Relaxed crystal structures

Fe3SnGe (R-3m), relaxed in r2SCAN:
{"group": "R-3m", "cell": {"a": 5.101, "c": 20.355}, "sites": [["Fe", "18h", 0.1634, 0.8366, 0.4462], ["Sn", "6c", 0, 0, 0.3317], ["Ge", "6c", 0, 0, 0.116]]}

Fe2TaGe (Fm-3m), relaxed in r2SCAN:
{"group": "Fm-3m", "cell": {"a": 5.929}, "sites": [["Fe", "8c", 0.25, 0.25, 0.25], ["Ta", "4a", 0, 0, 0], ["Ge", "4b", 0.5, 0.5, 0.5]]}

ScFe2Ge (I4/mmm), relaxed in r2SCAN:
{"group": "I4/mmm", "cell": {"a": 3.904, "c": 7.784}, "sites": [["Sc", "2a", 0, 0, 0], ["Fe", "4d", 0, 0.5, 0.25], ["Ge", "2b", 0, 0, 0.5]]}

Fe20Ge3B6 (Fm-3m), relaxed in r2SCAN:
{"group": "Fm-3m", "cell": {"a": 10.729}, "sites": [["Fe", "48h", 0, 0.1714, 0.1714], ["Fe", "32f", 0.385, 0.385, 0.385], ["Ge", "4a", 0, 0, 0], ["Ge", "8c", 0.25, 0.25, 0.25], ["B", "24e", 0.2788, 0, 0]]}

Fe5Ge3B (P63/mcm), relaxed in r2SCAN:
{"group": "P6_3/mcm", "cell": {"a": 6.97, "c": 4.87}, "sites": [["Fe", "4d", "1/3", "2/3", 0], ["Fe", "6g", 0.2351, 0, 0.25], ["Ge", "6g", 0.5997, 0, 0.25], ["B", "2b", 0, 0, 0]]}

ScFeGe (Pnma), relaxed in r2SCAN:
{"group": "Pnma", "cell": {"a": 6.717, "b": 3.745, "c": 7.774}, "sites": [["Sc", "4c", 0.043, 0.25, 0.6769], ["Fe", "4c", 0.1211, 0.25, 0.0515], ["Ge", "4c", 0.7527, 0.25, 0.1313]]}

YFe3Ge2 (P6/mmm), relaxed in r2SCAN:
{"group": "P6/mmm", "cell": {"a": 5.225, "c": 3.916}, "sites": [["Y", "1a", 0, 0, 0], ["Fe", "3g", 0.5, 0, 0.5], ["Ge", "2c", "1/3", "2/3", 0]]}
